Relaxed point defects in Zr8GeSi7 (Cm)

Each is one defect in a periodic cell, named by the atoms that it adds and removes. Nearby atoms may have rearranged, and its site needn't be the most stable one. Unless it was free, the lattice is the bulk crystal's, which may come from another functional.

One Zr vacancy (Ge3Si21Zr23), relaxed in r2SCAN:
47
Lattice="5.3257 3.8059 -7.02 -5.3297 3.8059 -7.023 0.002 7.6119 7.0215" pbc="T T T"
Si 0.735 9.501 -10.794
Si -0.732 7.611 -10.21
Zr 2.01 7.606 -9.257
Zr -0.666 5.717 -8.267
Zr -0.657 9.495 -8.248
Si -3.407 5.704 -7.298
Si 1.929 9.537 -7.297
Si 1.872 5.619 -7.215
Ge -1.818 3.804 -6.66
Si 3.378 3.808 -6.68
Si -1.918 7.6 -6.695
Ge 3.419 7.593 -6.684
Ge -1.908 11.434 -6.7
Zr -4.669 3.807 -5.776
Zr 0.666 7.618 -5.752
Zr 0.705 11.431 -5.742
Zr -2.004 5.718 -4.696
Zr 3.334 5.693 -4.697
Zr -1.989 9.495 -4.707
Zr 3.338 9.535 -4.704
Zr -1.991 13.333 -4.706
Si 0.709 5.66 -3.85
Si 0.739 9.515 -3.78
Si 0.735 13.335 -3.781
Si -0.724 3.805 -3.205
Si -0.691 7.594 -3.195
Si 4.608 7.608 -3.187
Si -0.713 11.42 -3.194
Zr -3.303 7.614 -2.252
Zr -3.333 11.425 -2.258
Zr 2.026 11.425 -2.281
Zr 2.018 3.797 -2.226
Zr 2.003 7.612 -2.246
Zr -0.659 1.884 -1.222
Zr -0.652 5.719 -1.215
Zr -0.659 9.507 -1.246
Zr 4.665 9.539 -1.233
Si 1.93 5.688 -0.277
Si -3.403 9.521 -0.286
Si 1.88 9.602 -0.207
Si -1.908 7.618 0.322
Zr 0.707 3.796 1.282
Zr 0.674 7.606 1.264
Zr -2.005 9.5 2.321
Si 0.738 5.713 3.249
Si 0.713 9.564 3.168
Si -0.692 7.63 3.824

One Ge vacancy (Ge2Si21Zr24, net moment 0.7 μB), relaxed in r2SCAN:
47
Lattice="5.3257 3.8059 -7.02 -5.3297 3.8059 -7.023 0.002 7.6119 7.0215" pbc="T T T"
Si 0.736 9.514 -10.805
Si -0.714 7.597 -10.208
Zr 2.001 7.609 -9.29
Zr -0.663 9.495 -8.252
Zr -0.663 5.719 -8.232
Si -3.316 5.663 -7.263
Si 1.927 5.688 -7.304
Si 1.916 9.527 -7.304
Si 3.421 3.809 -6.707
Si -1.94 7.598 -6.71
Ge 3.434 7.605 -6.687
Ge -1.894 11.422 -6.692
Zr -4.64 3.803 -5.755
Zr 0.658 7.602 -5.758
Zr 0.701 11.418 -5.75
Zr 0.717 3.808 -5.741
Zr -1.985 5.727 -4.713
Zr 3.338 5.685 -4.702
Zr -1.994 9.502 -4.715
Zr 3.328 9.534 -4.707
Zr -1.989 13.334 -4.712
Si 0.737 5.711 -3.777
Si 0.72 9.519 -3.775
Si 0.728 13.311 -3.776
Si -0.725 3.805 -3.232
Si -0.732 7.615 -3.187
Si 4.608 7.611 -3.188
Si -0.748 11.416 -3.142
Zr -3.327 7.619 -2.251
Zr 1.997 7.615 -2.257
Zr -3.325 11.417 -2.263
Zr 2.006 11.421 -2.253
Zr 2.001 3.794 -2.24
Zr -0.635 1.902 -1.232
Zr -0.662 5.715 -1.236
Zr -0.666 9.495 -1.216
Zr 4.69 9.528 -1.227
Si 1.92 5.695 -0.281
Si 1.929 9.541 -0.283
Si -3.316 9.555 -0.246
Si -1.94 7.618 0.308
Zr 0.707 3.804 1.277
Zr 0.656 7.624 1.256
Zr -1.99 9.5 2.305
Si 0.737 5.719 3.235
Si 0.743 9.509 3.239
Si -0.722 7.621 3.828

One Si vacancy (Ge3Si20Zr24, net moment 0.7 μB), relaxed in r2SCAN:
47
Lattice="5.3257 3.8059 -7.02 -5.3297 3.8059 -7.023 0.002 7.6119 7.0215" pbc="T T T"
Si 0.738 9.513 -10.762
Si -0.723 7.613 -10.228
Zr 1.993 7.587 -9.295
Zr -0.649 5.735 -8.255
Zr -0.697 9.494 -8.264
Si -3.407 5.733 -7.299
Si 1.937 5.705 -7.295
Ge -1.888 3.815 -6.685
Si 3.403 3.8 -6.703
Si -1.938 7.612 -6.7
Ge 3.333 7.687 -6.727
Ge -1.894 11.411 -6.684
Zr -4.656 3.815 -5.757
Zr 0.656 7.595 -5.765
Zr 0.71 3.808 -5.737
Zr 0.711 11.432 -5.741
Zr -1.995 5.724 -4.69
Zr 3.342 5.709 -4.725
Zr -1.99 9.496 -4.706
Zr 3.344 9.532 -4.69
Zr -1.988 13.332 -4.705
Si 0.73 5.722 -3.784
Si 0.765 9.508 -3.831
Si 0.746 13.319 -3.793
Si -0.719 3.802 -3.186
Si -0.709 7.623 -3.197
Si 4.603 7.615 -3.188
Si -0.704 11.411 -3.196
Zr 2.005 3.813 -2.254
Zr -3.318 7.624 -2.265
Zr -3.316 11.416 -2.255
Zr 2 7.614 -2.248
Zr 2.008 11.414 -2.247
Zr -0.658 1.895 -1.219
Zr -0.667 5.726 -1.236
Zr -0.649 9.502 -1.22
Zr 4.687 9.518 -1.225
Si 1.901 5.686 -0.274
Si -3.387 9.485 -0.273
Si 1.926 9.529 -0.274
Si -1.989 7.574 0.293
Zr 0.676 3.79 1.281
Zr 0.657 7.617 1.261
Zr -1.985 9.497 2.314
Si 0.744 5.706 3.236
Si 0.738 9.512 3.242
Si -0.711 7.609 3.835
